Relaxed structures: P-4m2 AlInP2(100) [zincblende (110)] on Pnma ScAlO3(100)

3 cells of AlInP2(100) on 2 of ScAlO3(100), with [011] along [010]; the film is strained by +3.3% and +0.3% in the plane and −1.1% along its normal. The learned potential PET-MAD placed the film on the substrate, for up to three pairs of terminations. DFT then relaxed up to 6 Å on each side of the interface, with the rest of the substrate held and the rest of the film rigid, and the same atoms of each slab alone.

The interface (43 Al, 15 In, 84 O, 30 P and 28 Sc atoms), relaxed in r2SCAN+rVV10:
200
Lattice="0 7.1831 0 -9.8511 0 0 0 0 50.4" pbc="T T F"
O -6.587 0.16 6.662
O -1.662 0.16 6.662
O -6.588 3.433 6.661
O -1.662 3.433 6.661
O -9.313 1.796 7.193
O -4.387 1.796 7.193
Sc -7.237 5.389 7.261
Sc -2.312 5.389 7.261
Al -5.029 0.117 7.613
Al -0.103 0.117 7.613
Al -5.029 3.475 7.612
Al -0.103 3.475 7.612
O -5.275 5.387 7.585
O -0.35 5.387 7.585
Sc -7.366 1.797 7.664
Sc -2.44 1.797 7.664
O -8.371 4.022 8.498
O -3.446 4.022 8.498
O -8.371 6.753 8.499
O -3.446 6.753 8.499
O -5.847 0.423 9.181
O -0.922 0.423 9.181
O -5.848 3.168 9.18
O -0.923 3.168 9.18
Sc -9.699 5.387 9.748
Sc -4.773 5.387 9.748
O -7.997 1.795 9.846
O -3.072 1.795 9.846
Al -7.401 0.029 10.101
Al -2.476 0.029 10.101
Al -7.402 3.563 10.101
Al -2.476 3.563 10.101
O -6.807 5.386 10.275
O -1.881 5.386 10.275
Sc -5.026 1.796 10.509
Sc -0.1 1.796 10.509
O -8.893 4.037 11.144
O -3.967 4.037 11.144
O -8.892 6.739 11.145
O -3.966 6.739 11.145
O -6.447 0.435 11.71
O -1.522 0.435 11.71
O -6.447 3.157 11.71
O -1.522 3.157 11.71
Sc -7.492 5.387 12.362
Sc -2.567 5.387 12.362
O -9.266 1.796 12.503
O -4.34 1.796 12.503
Al -4.926 0 12.727
Al 0 0 12.727
Al -4.926 3.592 12.727
Al 0 3.592 12.727
O -5.511 5.387 12.952
O -0.585 5.387 12.952
Sc -7.285 1.796 13.092
Sc -2.359 1.796 13.092
O -8.329 4.026 13.745
O -3.404 4.026 13.745
O -8.329 6.748 13.745
O -3.404 6.748 13.745
O -5.867 0.435 14.321
O -0.941 0.435 14.321
O -5.867 3.157 14.321
O -0.941 3.157 14.321
Sc -9.747 5.387 14.974
Sc -4.822 5.387 14.974
O -7.973 1.796 15.114
O -3.048 1.796 15.114
Al -7.388 0 15.339
Al -2.463 0 15.339
Al -7.388 3.592 15.339
Al -2.463 3.592 15.339
O -6.803 5.387 15.564
O -1.878 5.387 15.564
Sc -5.029 1.796 15.704
Sc -0.104 1.796 15.704
O -8.91 4.026 16.357
O -3.984 4.026 16.357
O -8.91 6.748 16.357
O -3.984 6.748 16.357
O -6.447 0.435 16.933
O -1.522 0.435 16.933
O -6.447 3.157 16.933
O -1.522 3.157 16.933
Sc -7.492 5.387 17.586
Sc -2.567 5.387 17.586
O -9.266 1.796 17.726
O -4.34 1.796 17.726
Al -4.926 0 17.951
Al 0 0 17.951
Al -4.926 3.592 17.951
Al 0 3.592 17.951
O -5.511 5.387 18.176
O -0.585 5.387 18.176
Sc -7.285 1.796 18.316
Sc -2.359 1.796 18.316
O -8.329 4.026 18.969
O -3.404 4.026 18.969
O -8.329 6.748 18.969
O -3.404 6.748 18.969
O -5.878 0.435 19.53
O -5.88 3.119 19.546
O -0.92 0.436 19.57
O -0.939 3.158 19.552
Sc -9.745 5.379 20.176
Sc -4.828 5.434 20.208
O -8.012 1.782 20.341
O -3.022 1.812 20.365
Al -2.459 0 20.541
Al -7.394 3.577 20.517
Al -2.447 3.617 20.582
Al -7.378 7.182 20.594
O -6.815 5.373 20.753
O -1.857 5.397 20.793
Sc -5.03 1.766 20.94
Sc -0.124 1.811 20.975
O -8.947 3.952 21.496
O -3.959 4.078 21.541
O -4.019 6.868 21.501
O -8.831 6.621 21.686
O -6.469 0.564 22.11
O -1.492 0.388 22.191
O -1.464 3.057 22.197
O -6.474 3.274 22.204
Sc -7.408 5.16 22.797
Sc -2.611 5.578 22.853
O -4.515 1.95 23.011
O -9.295 1.626 23.106
Al -9.842 3.702 23.073
Al -4.838 3.779 23.13
Al -0.005 7.025 23.123
Al -5.025 0.045 23.245
O -5.499 5.466 23.219
O -0.661 5.354 23.409
Sc -2.6 1.681 23.466
Sc -7.294 1.973 23.607
O -8.345 3.801 24.034
O -3.369 7.019 24.002
O -3.252 4.041 24.075
O -6.132 0.537 24.627
P -8.905 6.831 25.577
P -5.773 4.194 25.734
Al -3.41 4.075 25.857
Al -6.496 6.599 25.925
P -2.138 2.03 25.981
Al -9.773 1.671 26.372
In -9.795 5.434 27.615
P -2.473 5.302 27.705
In -3.188 0.546 27.774
In -6.379 2.967 27.814
P -5.722 0.499 27.881
P -8.906 3.045 27.981
P -8.908 6.719 29.694
Al -9.789 1.807 29.826
P -2.326 1.931 29.759
Al -3.174 4.214 29.755
P -5.563 4.337 29.794
Al -6.494 6.577 29.811
P -5.727 0.534 31.755
In -3.183 0.604 31.755
P -9.011 2.929 31.755
In -6.466 2.998 31.755
P -2.444 5.323 31.755
In -9.75 5.392 31.755
Al -9.76 1.811 33.734
P -2.3 1.942 33.733
Al -3.192 4.205 33.734
P -5.584 4.336 33.733
Al -6.476 6.6 33.734
P -8.867 6.731 33.733
P -5.727 0.534 35.712
In -3.183 0.604 35.712
P -9.011 2.929 35.712
In -6.466 2.998 35.712
P -2.444 5.323 35.712
In -9.75 5.392 35.712
Al -9.76 1.811 37.69
P -2.3 1.942 37.69
Al -3.192 4.205 37.69
P -5.584 4.336 37.69
Al -6.476 6.6 37.69
P -8.867 6.731 37.69
In -3.183 0.585 39.638
In -6.467 2.979 39.638
In -9.75 5.374 39.638
P -5.738 0.501 39.68
P -9.022 2.895 39.68
P -2.454 5.29 39.68
Al -9.774 1.789 41.7
P -2.313 1.924 41.668
Al -3.207 4.183 41.7
P -5.597 4.318 41.668
Al -6.491 6.578 41.7
P -8.881 6.712 41.668
In -3.41 0.245 43.178
In -6.694 2.639 43.178
In -0.126 5.033 43.178
P -5.823 0.378 43.75
P -9.107 2.772 43.75
P -2.539 5.167 43.75

The strained slab of P-4m2 AlInP2(100) [zincblende (110)] alone (15 Al, 15 In and 30 P atoms), relaxed in r2SCAN+rVV10:
60
Lattice="0 7.1831 0 -9.8511 0 0 0 0 32" pbc="T T F"
P -2.383 1.886 6.933
P -5.667 4.28 6.934
P -8.952 6.674 6.935
Al -0.148 1.518 7.583
Al -3.431 3.913 7.582
Al -6.715 6.308 7.582
In -3.2 0.625 9.012
In -6.484 3.019 9.013
In -9.768 5.412 9.013
P -5.737 0.562 9.16
P -9.021 2.955 9.16
P -2.454 5.351 9.16
Al -9.793 1.809 11.121
P -2.34 1.936 11.069
Al -3.225 4.203 11.12
P -5.624 4.331 11.069
Al -6.509 6.599 11.12
P -8.907 6.725 11.069
P -5.749 0.546 13.072
In -3.204 0.615 13.072
P -9.033 2.94 13.072
In -6.488 3.01 13.072
P -2.465 5.335 13.072
In -9.772 5.404 13.072
Al -9.781 1.823 15.051
P -2.322 1.954 15.051
Al -3.214 4.217 15.051
P -5.605 4.348 15.051
Al -6.498 6.611 15.051
P -8.889 6.742 15.051
P -5.749 0.546 17.029
In -3.204 0.615 17.029
P -9.033 2.94 17.029
In -6.488 3.01 17.029
P -2.465 5.335 17.029
In -9.772 5.404 17.029
Al -9.781 1.823 19.008
P -2.322 1.954 19.008
Al -3.214 4.217 19.008
P -5.605 4.348 19.008
Al -6.498 6.611 19.008
P -8.889 6.742 19.008
P -5.76 0.512 20.997
In -3.205 0.597 20.955
P -9.044 2.907 20.997
In -6.488 2.991 20.955
P -2.476 5.301 20.997
In -9.772 5.385 20.955
Al -9.796 1.801 23.017
P -2.335 1.935 22.986
Al -3.229 4.195 23.017
P -5.619 4.33 22.986
Al -6.513 6.589 23.017
P -8.902 6.724 22.986
In -3.432 0.256 24.495
In -6.715 2.651 24.495
In -0.148 5.045 24.495
P -5.845 0.389 25.067
P -9.128 2.784 25.067
P -2.561 5.178 25.067

The interface (43 Al, 15 In, 84 O, 30 P and 28 Sc atoms), relaxed in r2SCAN+rVV10:
200
Lattice="0 7.1831 0 -9.8511 0 0 0 0 50.4" pbc="T T F"
O -6.587 0.16 6.669
O -1.662 0.16 6.669
O -6.588 3.433 6.669
O -1.662 3.433 6.669
O -9.313 1.796 7.201
O -4.387 1.796 7.201
Sc -7.237 5.389 7.269
Sc -2.312 5.389 7.269
Al -5.029 0.117 7.62
Al -0.103 0.117 7.62
Al -5.029 3.475 7.62
Al -0.103 3.475 7.62
O -5.275 5.387 7.593
O -0.35 5.387 7.593
Sc -7.366 1.797 7.671
Sc -2.44 1.797 7.671
O -8.371 4.022 8.505
O -3.446 4.022 8.505
O -8.371 6.753 8.506
O -3.446 6.753 8.506
O -5.847 0.423 9.189
O -0.922 0.423 9.189
O -5.848 3.168 9.187
O -0.923 3.168 9.187
Sc -9.699 5.387 9.756
Sc -4.773 5.387 9.756
O -7.997 1.795 9.854
O -3.072 1.795 9.854
Al -7.401 0.029 10.108
Al -2.476 0.029 10.108
Al -7.402 3.563 10.109
Al -2.476 3.563 10.109
O -6.807 5.386 10.283
O -1.881 5.386 10.283
Sc -5.026 1.796 10.517
Sc -0.1 1.796 10.517
O -8.893 4.037 11.151
O -3.967 4.037 11.151
O -8.892 6.739 11.152
O -3.966 6.739 11.152
O -6.447 0.435 11.717
O -1.522 0.435 11.717
O -6.447 3.157 11.717
O -1.522 3.157 11.717
Sc -7.492 5.387 12.37
Sc -2.567 5.387 12.37
O -9.266 1.796 12.51
O -4.34 1.796 12.51
Al -4.926 0 12.735
Al 0 0 12.735
Al -4.926 3.592 12.735
Al 0 3.592 12.735
O -5.511 5.387 12.96
O -0.585 5.387 12.96
Sc -7.285 1.796 13.1
Sc -2.359 1.796 13.1
O -8.329 4.026 13.753
O -3.404 4.026 13.753
O -8.329 6.748 13.753
O -3.404 6.748 13.753
O -5.867 0.435 14.329
O -0.941 0.435 14.329
O -5.867 3.157 14.329
O -0.941 3.157 14.329
Sc -9.747 5.387 14.982
Sc -4.822 5.387 14.982
O -7.973 1.796 15.122
O -3.048 1.796 15.122
Al -7.388 0 15.347
Al -2.463 0 15.347
Al -7.388 3.592 15.347
Al -2.463 3.592 15.347
O -6.803 5.387 15.572
O -1.878 5.387 15.572
Sc -5.029 1.796 15.712
Sc -0.104 1.796 15.712
O -8.91 4.026 16.365
O -3.984 4.026 16.365
O -8.91 6.748 16.365
O -3.984 6.748 16.365
O -6.447 0.435 16.941
O -1.522 0.435 16.941
O -6.447 3.157 16.941
O -1.522 3.157 16.941
Sc -7.492 5.387 17.593
Sc -2.567 5.387 17.593
O -9.266 1.796 17.734
O -4.34 1.796 17.734
Al -4.926 0 17.959
Al 0 0 17.959
Al -4.926 3.592 17.959
Al 0 3.592 17.959
O -5.511 5.387 18.183
O -0.585 5.387 18.183
Sc -7.285 1.796 18.323
Sc -2.359 1.796 18.323
O -8.329 4.026 18.976
O -3.404 4.026 18.976
O -8.329 6.748 18.976
O -3.404 6.748 18.976
O -0.941 0.445 19.543
O -5.882 3.122 19.54
O -0.97 3.16 19.538
O -5.877 0.402 19.563
Sc -9.742 5.389 20.164
Sc -4.838 5.433 20.19
O -7.97 1.766 20.403
O -3.032 1.81 20.382
Al -7.375 3.61 20.586
Al -2.462 3.63 20.573
Al -7.376 7.143 20.608
Al -2.449 7.174 20.587
O -1.837 5.403 20.841
Sc -5.042 1.732 20.946
Sc -0.132 1.836 20.907
O -6.793 5.373 20.867
O -9.005 3.959 21.442
O -3.969 4.093 21.519
O -4.006 6.79 21.544
O -8.884 6.682 21.594
O -1.455 0.459 22.143
O -6.378 3.12 22.134
O -6.423 0.422 22.246
O -1.559 3.228 22.257
Sc -2.55 5.375 22.932
O -9.478 1.805 22.982
O -4.434 1.832 22.979
Al -9.784 3.686 23.049
Al -4.875 3.715 23
Sc -7.404 5.484 23.063
Al -9.787 7.126 23.073
Al -4.81 7.136 23.248
Sc -7.502 1.849 23.422
Sc -2.5 1.751 23.505
O -5.483 5.398 23.451
O -0.568 5.411 23.613
O -8.183 3.74 23.858
O -3.113 6.973 23.977
O -3.493 3.855 24.139
O -8.29 7.169 24.134
P -5.212 0.735 25.783
P -1.504 2.638 25.935
In -4.017 3.027 26.125
In -0.652 5.044 26.123
P -8.037 5.094 26.214
In -7.613 0.286 26.376
Al -4.312 6.684 27.745
P -1.877 6.625 27.765
P -5.074 4.392 27.947
Al -0.928 1.671 27.985
P -8.435 1.902 28.084
Al -7.467 4.116 28.159
P -4.942 0.494 29.871
P -1.697 2.85 29.922
In -4.224 2.98 29.922
In -1.021 5.351 29.871
In -7.485 0.514 29.986
P -8.309 5.277 30.031
Al -0.938 1.763 31.914
P -8.398 1.894 31.914
Al -7.506 4.157 31.914
P -5.114 4.288 31.914
Al -4.222 6.552 31.914
P -1.831 6.683 31.914
P -4.971 0.486 33.892
In -7.516 0.555 33.892
In -4.232 2.95 33.892
P -1.687 2.881 33.892
P -8.255 5.275 33.892
In -0.948 5.344 33.892
Al -0.938 1.763 35.871
P -8.398 1.894 35.87
Al -7.506 4.157 35.871
P -5.114 4.288 35.87
Al -4.222 6.552 35.871
P -1.831 6.683 35.87
P -4.971 0.486 37.849
In -7.516 0.555 37.849
In -4.232 2.95 37.849
P -1.687 2.881 37.849
P -8.255 5.275 37.849
In -0.948 5.344 37.849
Al -0.928 1.751 39.8
Al -7.495 4.145 39.8
Al -4.212 6.539 39.8
P -8.38 1.876 39.853
P -5.097 4.271 39.853
P -1.813 6.665 39.853
P -4.983 0.502 41.763
P -1.699 2.896 41.763
P -8.267 5.291 41.763
In -7.52 0.565 41.908
In -4.237 2.959 41.908
In -0.953 5.354 41.908
Al -0.72 1.458 43.339
Al -7.287 3.853 43.339
Al -4.004 6.247 43.339
P -8.334 1.824 43.988
P -5.05 4.218 43.988
P -1.767 6.613 43.988

The strained slab of P-4m2 AlInP2(100) [zincblende (110)] alone (15 Al, 15 In and 30 P atoms), relaxed in r2SCAN+rVV10:
60
Lattice="0 7.1831 0 -9.8511 0 0 0 0 32" pbc="T T F"
P -5.135 0.028 6.933
P -1.852 2.423 6.933
P -8.419 4.818 6.933
In -4.27 2.297 7.492
In -0.986 4.692 7.491
In -7.553 7.087 7.492
Al -1.189 1.452 8.98
P -8.644 1.581 9.011
Al -7.756 3.847 8.981
P -5.36 3.975 9.012
Al -4.472 6.24 8.981
P -2.076 6.369 9.011
P -5.217 0.148 11.005
In -7.769 0.232 11.027
P -1.933 2.542 11.005
In -4.486 2.625 11.027
P -8.501 4.937 11.005
In -1.202 5.02 11.027
Al -1.193 1.449 12.99
P -8.653 1.579 12.99
Al -7.76 3.843 12.99
P -5.369 3.974 12.99
Al -4.476 6.237 12.99
P -2.085 6.368 12.99
In -7.77 0.241 14.969
P -5.225 0.172 14.969
In -4.486 2.635 14.969
P -1.941 2.566 14.969
P -8.509 4.961 14.969
In -1.203 5.03 14.969
Al -1.193 1.449 16.947
P -8.653 1.579 16.947
Al -7.76 3.843 16.947
P -5.369 3.974 16.947
Al -4.476 6.237 16.947
P -2.085 6.368 16.947
In -7.77 0.241 18.925
P -5.225 0.172 18.925
In -4.486 2.635 18.925
P -1.941 2.566 18.925
P -8.509 4.961 18.925
In -1.203 5.03 18.925
Al -1.183 1.436 20.877
P -8.635 1.562 20.929
Al -7.75 3.831 20.877
P -5.351 3.956 20.929
Al -4.466 6.225 20.877
P -2.067 6.351 20.929
P -5.237 0.188 22.839
P -1.954 2.582 22.839
P -8.521 4.976 22.839
In -7.775 0.251 22.985
In -4.491 2.645 22.985
In -1.207 5.039 22.985
Al -0.974 1.144 24.416
Al -7.542 3.538 24.416
Al -4.258 5.933 24.416
P -8.588 1.51 25.065
P -5.305 3.904 25.065
P -2.021 6.298 25.065
